Relaxed structures from a DFT study of an O vacancy near the interface of amorphous Al2O3 on amorphous InGaZnO4

They can include metastable forms and reference structures, such as a clean host or a free molecule. Learned potentials proposed many of the starting structures, and made any amorphous part.

A periodic cell (Al52Ga20In20O157Zn20, charge +2), relaxed in r2SCAN:
269
Lattice="11 0 0 0 11 0 0 0 25.6374" pbc="T T T"
O 7.627 9.536 0.227
Ga 8.331 3.785 0.341
In 2.606 4.017 0.447
O 5.778 7.26 0.587
Zn 6.995 0.3 0.693
Zn 3.686 0.634 0.686
In 3.684 7.619 1.013
O 9.021 5.333 1.132
Ga 5.725 5.368 1.058
O 1.489 7.837 1.108
In 9.449 9.113 1.052
O 5.864 3.282 1.168
O 3.871 5.48 1.231
In 0.019 6.195 1.279
O 3.402 9.886 1.535
O 3.141 2.284 1.639
O 9.146 2.656 1.61
O 0.465 0.922 1.671
Zn 0.024 2.945 1.658
Zn 1.506 9.796 1.709
O 1.011 4.496 2.166
O 5.846 0.346 2.332
O 8.842 10.632 2.434
O 9.683 7.585 2.544
Ga 5.837 2.177 2.573
O 6.415 5.616 2.847
Zn 8.466 5.856 2.976
O 4.351 7.762 3.047
Ga 10.407 0.337 3.071
Ga 2.903 2.083 3.432
O 0.46 9.766 3.417
Zn 8.901 2.915 3.513
In 4.301 9.931 3.459
O 1.073 6.74 3.625
O 7.208 2.123 3.81
O 4.648 2.732 3.906
Zn 5.043 4.744 3.986
Ga 1.397 4.907 3.972
Ga 10.789 8.039 3.962
O 2.936 0.406 4.129
In 7.414 10.965 4.13
Zn 2.904 7.169 4.192
O 1.667 3.046 4.341
O 9.402 4.586 4.26
In 6.064 7.382 4.29
O 10.157 1.496 4.467
O 6.05 9.449 4.455
O 3.252 5.245 4.553
O 7.963 6.931 4.982
Zn 1.631 10.235 5.01
O 2.978 8.865 5.09
Ga 5.777 2.469 5.512
O 6.229 4.28 5.531
O 8.806 10.097 5.464
Zn 0.17 2.985 5.637
O 10.701 8.171 5.757
O 0.906 4.958 5.893
O 6.675 0.955 5.96
In 8.321 5.029 5.964
O 5.1 6.872 6.122
In 2.849 4.111 6.39
In 9.795 0.574 6.492
O 4.202 2.391 6.592
In 8.699 8.273 6.578
Zn 0.333 6.584 6.734
O 0.85 10.784 6.707
In 3.897 8.342 6.904
O 9.773 2.66 7.019
Zn 2.797 0.977 7.068
O 1.555 2.554 7.132
O 4.186 10.457 7.276
Zn 5.696 5.446 7.373
O 9.444 6.35 7.374
O 1.774 7.739 7.601
In 6.418 10.864 7.677
O 7.476 4.468 7.802
O 7.082 8.85 7.802
Ga 0.834 9.344 7.891
O 4.045 4.56 8.056
O 8.494 0.449 8.182
In 8.121 2.588 8.521
Ga 4.461 2.749 8.549
O 6.115 1.905 8.658
In 0.28 3.04 8.728
O 10.156 9.104 8.66
Zn 8.573 5.577 9.013
O 4.229 8.379 9.017
O 3.357 1.222 9.127
Ga 3.92 10.284 9.173
O 5.981 6.151 9.275
O 2.004 9.819 9.323
O 10.98 1.157 9.577
O 9.515 3.866 9.623
Zn 2.316 7.712 9.571
In 6.326 8.192 9.659
O 5.722 10.429 9.822
O 1.698 3.837 10.003
Zn 1.679 0.542 10.123
In 9.391 10.982 10.079
O 8.366 7.093 10.246
Ga 10.023 7.954 10.158
Ga 4.73 5.305 10.303
O 4.582 3.439 10.383
O 0.561 7.018 10.384
Zn 6.159 1.311 10.584
O 8.106 1.598 10.598
O 3.23 6.434 10.724
Ga 2.934 2.972 11.16
In 1.346 5.386 11.449
O 9.811 9.382 11.385
In 9.291 3.014 11.642
O 2.198 1.399 11.739
Zn 7.52 6.248 11.943
O 5.885 8.487 11.949
O 3.351 9.319 11.864
O 5.42 5.929 12.016
Ga 4.227 7.504 11.998
O 5.215 1.228 12.242
O 10.844 4.24 12.338
O 8.009 4.471 12.377
Zn 4.983 10.326 12.368
O 2.814 4.233 12.477
O 10.12 1.258 12.673
Ga 0.937 1.244 13.045
O 8.275 7.668 13.218
Ga 9.795 8.799 13.163
Ga 2.22 9.006 13.312
Zn 4.311 4.894 13.39
O 3.212 7.309 13.527
O 0.514 8.021 13.5
Ga 5.879 2.047 13.716
Ga 6.683 8.407 13.762
O 1.343 10.636 13.836
O 7.726 2.175 13.882
O 6.233 10.16 14.044
O 5.809 3.856 14.055
Al 0.059 4.017 14.059
Al 7.745 4.029 14.068
O 0.929 2.514 14.344
O 1.145 5.326 14.451
O 9.483 9.848 14.62
In 9.243 0.968 14.707
O 9.464 3.891 14.854
Al 0.679 6.937 14.926
O 7.416 5.525 15.047
O 3.036 9.232 15.109
O 5.637 7.563 15.162
O 4.017 5.654 15.318
Al 3.661 7.512 15.332
O 5.253 1.415 15.384
Al 1.797 10.4 15.557
Al 6.145 10.902 15.64
Al 5.741 5.553 15.754
O 10.164 7.176 15.768
O 2.944 3.291 15.859
Al 2.33 4.97 15.939
Al 1.275 2.363 16.133
Al 8.566 6.414 16.096
O 2.002 6.945 16.089
O 7.793 0.205 16.216
Al 9.709 8.941 16.207
O 2.226 0.884 16.31
O 10.396 1.726 16.347
O 8.043 8.171 16.267
Al 4.496 2.708 16.418
O 0.411 9.647 16.395
O 0.553 4.017 16.573
Al 9.742 3.437 16.699
O 5.647 4.031 16.771
O 5.442 9.754 16.758
Al 6.359 8.142 16.86
O 7.984 2.753 17.193
O 8.853 5.038 17.235
O 6.561 6.311 17.325
O 4.009 7.69 17.294
Al 7.181 4.263 17.61
Al 7.864 1.109 17.718
O 2.487 5.1 17.763
Al 4.102 9.348 17.807
O 2.599 10.165 17.939
O 4.26 1.913 17.978
Al 2.548 6.833 18.002
Al 0.882 9.531 18.104
Al 2.708 1.01 18.185
O 1.388 2.24 18.225
O 9.959 8.957 18.345
Al 1.052 4.188 18.425
O 6.433 0.523 18.586
O 10.165 3.331 18.619
O 1.239 7.897 18.581
O 6.697 8.459 18.625
O 9.141 0.775 18.878
O 0.047 5.631 18.872
Al 10.771 1.679 18.963
Al 7.143 6.75 19.062
Al 10.561 7.319 19.149
Al 9.38 4.933 19.195
O 8.858 6.72 19.245
O 0.382 10.847 19.205
O 7.316 4.707 19.328
Al 5.092 1.448 19.532
O 4.62 9.32 19.573
Al 6.422 10.017 19.586
Al 9.507 10.192 19.598
O 3.34 6.663 19.708
O 3.409 0.729 19.946
O 1.816 4.124 20.214
O 5.947 6.5 20.373
Al 4.62 7.64 20.358
O 5.949 2.768 20.462
O 7.928 9.726 20.478
O 0.395 1.765 20.702
Al 6.097 4.638 20.773
Al 2.863 5.398 20.83
O 5.739 0.243 20.9
O 10.818 7.478 20.923
Al 0.737 0.022 21.021
O 9.691 4.692 20.953
O 1.955 9.628 20.981
Al 3.734 10.259 21.04
O 10.049 10.456 21.363
Al 1.312 3.003 21.472
O 4.308 4.567 21.532
Al 10.982 5.745 21.723
Al 1.31 8.102 21.679
Al 6.658 1.697 21.779
O 4.118 8.484 21.813
O 1.785 6.357 21.88
Al 8.431 10.1 22.118
O 8.29 2.423 22.229
O 7.132 4.877 22.284
Al 8.805 4.222 22.403
O 2.688 2.404 22.464
O 0.547 4.083 22.612
O 1.034 0.209 22.785
O 3.937 10.94 22.776
Al 4.143 3.352 22.854
O 7.258 0.21 22.956
O 5.614 2.351 23.088
O 9.856 5.938 23.124
Al 2.548 0.842 23.341
O 0.71 8.576 23.289
O 9.201 9.162 23.381
O 5.034 6.472 23.527
Al 4.284 8.006 23.504
Al 10.776 10.155 23.6
Al 6.574 5.796 23.707
Al 5.513 10.915 23.657
Al 8.717 1.835 23.88
Al 9.358 7.432 23.87
O 5.542 9.186 24.095
O 9.34 3.626 24.181
O 7.637 7.158 24.171
O 10.029 0.744 24.317
Al 0.108 4.158 24.304
O 4.091 3.512 24.62
O 2.957 8.113 24.651
O 2.251 0.76 25.024
Al 5.745 2.711 25.011
Al 1.172 8.226 24.991
O 6.709 4.647 25.084
Al 6.657 8.288 25.138
O 5.308 0.835 25.188
O 7.528 2.062 25.184
O 1.042 5.359 25.196
O 0.65 2.796 25.356
O 10.308 7.628 25.358
Al 0.531 0.961 25.483
O 0.332 9.968 25.465

A periodic cell (Al52Ga20In20O157Zn20, charge +1, net moment 1 μB), relaxed in r2SCAN:
269
Lattice="11 0 0 0 11 0 0 0 25.6374" pbc="T T T"
O 7.6 9.546 0.203
O 5.596 7.307 0.259
Ga 8.557 3.584 0.435
In 2.598 4.025 0.446
Zn 6.867 0.253 0.686
Zn 3.686 0.631 0.662
Ga 5.71 5.419 0.93
O 8.917 5.259 1.087
In 3.609 7.621 1.085
O 1.415 7.832 1.123
In 9.42 9.095 1.058
O 5.911 3.367 1.155
O 3.863 5.488 1.204
In 10.944 6.163 1.222
O 3.14 2.281 1.638
O 3.367 9.889 1.553
O 0.537 0.802 1.712
O 9.394 2.551 1.71
Zn 1.472 9.806 1.758
Zn 0.288 2.846 1.916
O 1.054 4.595 2.114
O 5.742 0.386 2.296
O 8.801 10.601 2.426
Ga 5.802 2.216 2.538
O 9.659 7.522 2.521
O 6.374 5.721 2.735
Zn 8.399 5.832 2.95
Ga 10.361 0.299 3.076
O 4.331 7.762 3.064
Ga 2.886 2.083 3.445
O 0.408 9.729 3.455
In 4.253 9.95 3.488
Zn 8.922 2.891 3.57
O 7.203 2.121 3.734
O 1.085 6.757 3.683
O 4.619 2.757 3.887
Zn 5.035 4.785 3.908
Ga 1.375 4.916 3.958
Ga 10.751 7.996 3.969
O 1.422 2.983 4.083
In 7.395 10.991 4.143
O 2.902 0.428 4.192
O 9.379 4.612 4.217
Zn 2.914 7.144 4.26
In 6.053 7.41 4.311
O 6.025 9.477 4.433
O 10.108 1.444 4.48
O 3.225 5.177 4.548
O 7.939 6.934 4.991
Zn 1.586 10.207 5.031
O 2.967 8.868 5.106
Ga 5.728 2.517 5.508
O 6.221 4.312 5.45
O 8.761 10.084 5.472
Zn 0.193 2.96 5.658
O 10.665 8.147 5.768
O 6.617 0.993 5.936
O 0.903 4.933 5.875
In 8.319 5.024 5.95
O 5.032 6.855 6.105
In 9.793 0.554 6.487
In 2.845 4.198 6.487
O 4.172 2.448 6.602
In 8.674 8.263 6.595
Zn 0.298 6.558 6.741
O 0.839 10.768 6.74
In 3.861 8.334 6.936
O 9.774 2.655 7.014
Zn 2.78 0.989 7.067
O 1.551 2.586 7.133
O 4.162 10.449 7.29
Zn 5.704 5.469 7.366
O 9.418 6.322 7.386
O 1.742 7.702 7.628
In 6.369 10.86 7.648
O 7.432 4.442 7.763
O 7.038 8.845 7.795
Ga 0.818 9.321 7.922
O 8.45 0.432 8.133
O 4.07 4.586 8.123
In 8.099 2.564 8.486
Ga 4.439 2.738 8.581
O 6.089 1.886 8.655
O 10.135 9.067 8.692
In 0.258 3.062 8.782
Zn 8.524 5.541 9.019
O 4.195 8.352 9.036
O 3.32 1.214 9.109
Ga 3.878 10.259 9.195
O 5.991 6.147 9.27
O 1.972 9.797 9.358
O 10.932 1.156 9.589
O 9.429 3.821 9.631
Zn 2.275 7.634 9.603
In 6.314 8.188 9.666
O 5.675 10.412 9.834
O 1.715 3.91 9.992
In 9.363 10.897 9.99
Zn 1.641 0.545 10.122
Ga 10.013 7.91 10.21
Ga 4.708 5.293 10.269
O 8.351 7.064 10.262
O 4.566 3.42 10.409
O 0.532 6.952 10.453
Zn 6.119 1.272 10.572
O 8.066 1.481 10.586
O 3.226 6.399 10.755
Ga 2.891 3.003 11.175
O 9.785 9.374 11.385
In 1.253 5.338 11.622
O 2.185 1.405 11.724
In 9.204 2.839 11.653
O 3.368 9.305 11.856
O 5.457 5.905 11.999
Zn 7.542 6.232 11.956
Ga 4.234 7.478 11.985
O 5.892 8.473 11.958
O 10.989 3.651 12.189
O 5.215 1.209 12.255
Zn 4.988 10.311 12.35
O 8.163 4.494 12.429
O 2.828 4.206 12.548
O 10.105 1.111 12.812
Ga 0.934 1.28 13.049
O 8.302 7.705 13.25
Ga 9.794 8.899 13.183
Ga 2.259 9.039 13.319
Zn 4.365 4.883 13.38
O 3.252 7.287 13.523
O 0.536 8.193 13.492
Ga 5.901 2.026 13.71
Ga 6.682 8.403 13.748
O 0.626 5.511 13.766
O 7.749 2.151 13.851
Al 0.006 3.905 13.935
O 1.489 10.716 13.864
O 5.863 3.839 14.038
Al 7.77 4.006 14.076
O 6.212 10.145 14.066
O 0.978 2.511 14.413
Al 0.637 6.915 14.739
O 9.539 9.874 14.709
In 9.268 0.985 14.795
O 9.488 3.769 14.874
O 7.481 5.52 15.052
O 3.043 9.171 15.139
O 5.686 7.555 15.198
Al 3.624 7.456 15.338
O 5.274 1.42 15.396
O 4.101 5.634 15.37
Al 1.873 10.406 15.567
O 10.226 7.187 15.741
Al 6.11 10.881 15.656
Al 5.818 5.612 15.78
O 1.972 6.701 15.838
O 3.038 3.306 15.918
Al 2.489 4.974 16.146
Al 8.637 6.442 16.067
O 7.753 0.234 16.224
Al 1.381 2.395 16.169
Al 9.827 8.923 16.241
O 8.132 8.185 16.306
O 2.295 0.873 16.373
Al 4.597 2.722 16.447
O 0.519 9.641 16.439
O 10.498 1.753 16.512
O 0.696 4.127 16.505
Al 9.818 3.483 16.703
O 5.73 4.058 16.775
Al 6.448 8.182 16.842
O 5.423 9.722 16.785
O 8.036 2.758 17.209
O 8.919 5.071 17.21
O 6.617 6.348 17.34
O 3.929 7.646 17.369
Al 7.266 4.287 17.598
Al 7.817 1.116 17.731
O 2.585 5.128 17.924
O 4.337 1.958 18.015
Al 4.215 9.252 17.988
Al 1.01 9.542 18.143
O 2.743 10.157 18.05
Al 2.791 1.025 18.195
O 1.489 2.315 18.209
Al 2.69 6.81 18.335
O 10.032 8.94 18.357
Al 1.081 4.205 18.476
O 6.412 0.478 18.623
O 10.245 3.386 18.576
O 1.329 7.888 18.606
O 6.693 8.52 18.605
Al 10.783 1.668 18.761
O 9.108 0.765 18.852
O 0.085 5.664 18.859
Al 7.177 6.827 19.054
O 0.398 10.924 19.082
Al 9.417 4.974 19.207
Al 10.628 7.34 19.19
O 7.428 4.699 19.31
O 8.897 6.765 19.28
Al 9.478 10.179 19.546
Al 5.152 1.459 19.568
Al 6.426 10.004 19.691
O 4.696 9.238 19.868
O 3.504 0.737 19.961
O 3.407 6.643 19.986
O 1.796 4.133 20.271
O 5.993 6.463 20.325
O 6.008 2.824 20.429
O 7.932 9.628 20.512
O 0.34 1.805 20.594
Al 6.193 4.646 20.714
O 1.794 9.717 20.839
Al 0.641 0.09 20.946
O 9.752 4.723 20.949
Al 4.671 7.458 20.947
O 10.971 7.484 20.947
O 5.936 0.343 20.994
Al 2.852 5.32 20.998
Al 3.527 10.229 21.001
O 10.002 10.511 21.265
Al 1.214 2.989 21.466
O 4.343 4.52 21.617
Al 6.785 1.794 21.727
Al 1.514 8.116 21.728
Al 0.009 5.787 21.764
O 3.505 8.491 21.931
O 1.783 6.277 22.036
Al 8.469 10.137 22.104
O 8.346 2.538 22.232
O 7.163 4.918 22.233
O 2.625 2.383 22.424
Al 8.87 4.317 22.444
O 0.964 0.245 22.722
O 0.473 4.027 22.652
O 3.878 10.964 22.69
Al 4.123 3.234 22.83
O 5.14 6.909 22.802
O 7.457 0.342 23.022
O 5.601 2.206 23.039
O 9.771 5.967 23.076
Al 2.48 0.832 23.309
O 0.795 8.624 23.3
O 9.248 9.178 23.342
Al 5.514 0.176 23.498
Al 6.455 5.925 23.51
Al 4.194 8.238 23.543
Al 10.808 10.157 23.628
Al 8.68 1.781 23.846
Al 9.299 7.449 23.839
O 5.543 9.374 23.941
O 7.556 7.232 24.066
O 9.378 3.619 24.248
O 10.044 0.762 24.345
Al 0.143 4.053 24.359
O 4.02 3.414 24.579
O 2.953 8.094 24.73
O 6.316 4.753 24.834
O 2.227 0.685 24.994
Al 5.753 2.84 25.02
Al 1.142 8.231 25.01
Al 6.61 8.409 25.009
O 5.316 0.903 25.162
O 7.546 2.162 25.205
O 1.015 5.347 25.158
O 10.251 7.611 25.325
O 0.706 2.759 25.448
Al 0.524 0.941 25.527
O 0.295 9.944 25.463

A periodic cell (Al52Ga20In20O157Zn20, charge +2), relaxed in r2SCAN:
269
Lattice="11 0 0 0 11 0 0 0 25.6374" pbc="T T T"
O 7.601 9.541 0.22
O 5.605 7.3 0.278
Ga 8.511 3.599 0.422
In 2.603 4.017 0.445
Zn 6.864 0.258 0.654
Zn 3.681 0.63 0.652
Ga 5.713 5.418 0.937
O 8.923 5.255 1.107
In 3.615 7.614 1.08
O 1.422 7.823 1.129
In 9.427 9.093 1.051
O 5.937 3.363 1.159
O 3.864 5.478 1.22
In 10.953 6.156 1.245
O 3.38 9.886 1.545
O 3.139 2.279 1.634
O 0.532 0.822 1.71
O 9.339 2.544 1.694
Zn 1.485 9.804 1.742
Zn 0.224 2.851 1.817
O 1.024 4.544 2.153
O 5.78 0.378 2.301
O 8.835 10.578 2.449
Ga 5.841 2.208 2.541
O 9.667 7.526 2.524
O 6.376 5.718 2.75
Zn 8.403 5.83 2.96
Ga 10.388 0.295 3.086
O 4.34 7.763 3.059
Ga 2.904 2.078 3.439
O 0.437 9.726 3.449
In 4.276 9.945 3.472
Zn 8.941 2.889 3.565
O 1.087 6.742 3.668
O 7.229 2.109 3.751
O 4.644 2.745 3.876
Zn 5.04 4.77 3.91
Ga 1.39 4.907 3.975
Ga 10.766 7.998 3.962
In 7.409 10.979 4.135
O 2.916 0.411 4.157
O 1.552 3.009 4.228
O 9.374 4.606 4.234
Zn 2.913 7.15 4.244
In 6.053 7.401 4.31
O 6.04 9.466 4.426
O 10.151 1.454 4.481
O 3.245 5.203 4.551
O 7.939 6.931 4.99
Zn 1.611 10.21 5.026
O 2.978 8.862 5.104
Ga 5.733 2.498 5.508
O 6.223 4.295 5.457
O 8.777 10.091 5.476
Zn 0.198 2.963 5.68
O 10.665 8.142 5.757
O 6.623 0.974 5.933
O 0.906 4.944 5.891
In 8.311 5.024 5.956
O 5.057 6.862 6.114
In 2.842 4.15 6.445
In 9.8 0.561 6.494
O 4.17 2.413 6.588
In 8.682 8.264 6.593
Zn 0.301 6.564 6.744
O 0.845 10.763 6.727
In 3.867 8.328 6.932
O 9.766 2.652 7.012
Zn 2.775 0.981 7.09
O 1.544 2.577 7.167
O 4.161 10.44 7.284
Zn 5.692 5.458 7.373
O 9.417 6.324 7.383
O 1.745 7.711 7.621
In 6.377 10.854 7.648
O 7.436 4.444 7.767
O 7.05 8.837 7.791
Ga 0.825 9.329 7.924
O 8.457 0.429 8.137
O 4.058 4.566 8.079
In 8.1 2.563 8.493
O 6.092 1.891 8.65
Ga 4.439 2.741 8.575
O 10.139 9.067 8.676
In 0.262 3.059 8.807
Zn 8.529 5.538 9.023
O 4.2 8.348 9.029
O 3.337 1.203 9.114
Ga 3.889 10.253 9.19
O 5.978 6.14 9.272
O 1.98 9.795 9.354
O 10.957 1.126 9.543
O 9.432 3.816 9.631
Zn 2.277 7.628 9.597
In 6.313 8.18 9.663
O 5.699 10.403 9.799
O 1.715 3.921 9.998
In 9.376 10.91 9.999
Zn 1.659 0.537 10.134
O 8.346 7.071 10.248
Ga 10.011 7.913 10.198
Ga 4.716 5.299 10.307
O 4.56 3.431 10.396
O 0.525 6.948 10.433
Zn 6.121 1.258 10.564
O 8.07 1.484 10.577
O 3.227 6.409 10.757
Ga 2.892 3.014 11.18
O 9.776 9.377 11.369
In 1.246 5.345 11.627
O 2.183 1.417 11.723
In 9.183 2.837 11.682
O 5.891 8.483 11.945
O 3.366 9.32 11.855
O 5.456 5.917 12.013
Zn 7.544 6.25 11.967
Ga 4.232 7.492 11.989
O 5.218 1.21 12.241
O 10.979 3.653 12.185
O 8.155 4.509 12.422
Zn 4.972 10.318 12.384
O 2.832 4.223 12.544
O 10.104 1.101 12.792
Ga 0.93 1.286 13.049
O 8.296 7.722 13.234
Ga 9.791 8.911 13.177
Ga 2.253 9.047 13.32
Zn 4.357 4.894 13.404
O 3.247 7.298 13.52
O 0.529 8.198 13.477
Ga 5.903 2.03 13.7
O 7.757 2.159 13.817
O 0.614 5.521 13.752
Ga 6.678 8.41 13.751
Al 10.998 3.914 13.934
O 1.483 10.723 13.862
O 5.863 3.839 14.025
Al 7.761 4.021 14.072
O 6.2 10.151 14.064
O 0.973 2.521 14.405
Al 0.627 6.922 14.732
O 9.532 9.882 14.701
In 9.264 0.992 14.792
O 9.478 3.778 14.867
O 7.472 5.536 15.045
O 3.036 9.18 15.135
O 5.681 7.568 15.196
Al 3.615 7.465 15.341
O 5.272 1.43 15.384
O 4.1 5.644 15.369
Al 1.866 10.414 15.568
O 10.216 7.194 15.732
Al 6.101 10.889 15.657
Al 5.815 5.629 15.79
O 1.964 6.704 15.827
O 3.033 3.314 15.913
Al 2.481 4.98 16.147
Al 8.629 6.449 16.07
O 7.746 0.241 16.218
Al 1.374 2.401 16.164
Al 9.82 8.931 16.238
O 8.125 8.196 16.299
O 2.292 0.882 16.368
Al 4.592 2.729 16.442
O 0.51 9.648 16.436
O 10.49 1.759 16.492
O 0.689 4.131 16.499
Al 9.811 3.485 16.699
O 5.728 4.066 16.769
Al 6.446 8.195 16.844
O 5.415 9.731 16.786
O 8.032 2.757 17.205
O 8.911 5.072 17.206
O 6.614 6.361 17.339
O 3.918 7.652 17.365
Al 7.261 4.283 17.599
Al 7.815 1.117 17.731
O 2.576 5.133 17.923
O 4.335 1.962 18.009
Al 4.205 9.258 17.987
O 2.732 10.164 18.047
Al 0.999 9.545 18.143
Al 2.786 1.031 18.191
O 1.479 2.316 18.208
Al 2.684 6.814 18.338
O 10.027 8.943 18.357
Al 1.075 4.208 18.476
O 6.41 0.482 18.628
O 10.239 3.387 18.574
O 1.324 7.892 18.608
O 6.692 8.527 18.606
Al 10.779 1.672 18.777
O 9.105 0.768 18.855
O 0.079 5.666 18.862
Al 7.174 6.834 19.055
O 0.39 10.924 19.091
Al 9.411 4.976 19.206
Al 10.623 7.343 19.191
O 7.422 4.701 19.309
O 8.893 6.767 19.28
Al 9.475 10.181 19.55
Al 5.147 1.464 19.565
Al 6.422 10.007 19.693
O 4.691 9.24 19.866
O 3.501 0.74 19.959
O 3.404 6.645 19.986
O 1.792 4.134 20.274
O 5.993 6.467 20.329
O 6.003 2.825 20.431
O 7.928 9.63 20.515
O 0.336 1.805 20.603
Al 6.19 4.648 20.714
O 1.792 9.719 20.848
Al 4.668 7.461 20.943
Al 0.637 0.089 20.952
O 5.931 0.342 21.002
O 9.746 4.724 20.95
Al 2.849 5.322 20.999
O 10.967 7.485 20.951
Al 3.525 10.231 20.998
O 9.999 10.506 21.277
Al 1.214 2.99 21.471
O 4.34 4.522 21.619
Al 6.781 1.797 21.724
Al 1.511 8.115 21.729
Al 0.005 5.787 21.76
O 3.506 8.489 21.933
O 1.78 6.277 22.04
Al 8.463 10.129 22.109
O 8.345 2.532 22.234
O 7.16 4.913 22.237
O 2.622 2.383 22.433
Al 8.866 4.311 22.442
O 0.958 0.244 22.731
O 0.468 4.026 22.656
O 3.875 10.96 22.691
Al 4.121 3.235 22.828
O 5.142 6.906 22.814
O 7.454 0.335 23.03
O 5.6 2.208 23.044
O 9.779 5.958 23.088
Al 2.477 0.827 23.308
O 0.794 8.621 23.308
O 9.243 9.17 23.352
Al 5.513 0.171 23.489
Al 6.458 5.921 23.514
Al 4.193 8.236 23.542
Al 10.801 10.149 23.622
Al 8.675 1.77 23.843
Al 9.301 7.44 23.846
O 5.54 9.371 23.954
O 7.558 7.225 24.079
O 9.365 3.618 24.257
O 10.036 0.749 24.352
Al 0.13 4.059 24.357
O 4.025 3.421 24.582
O 2.953 8.082 24.733
O 6.336 4.75 24.849
O 2.221 0.671 24.995
Al 5.752 2.833 25.013
Al 1.142 8.216 25.013
Al 6.611 8.404 25.016
O 5.306 0.9 25.159
O 7.535 2.147 25.197
O 1.015 5.331 25.189
O 10.254 7.6 25.335
O 0.701 2.749 25.43
Al 0.519 0.927 25.518
O 0.285 9.935 25.486
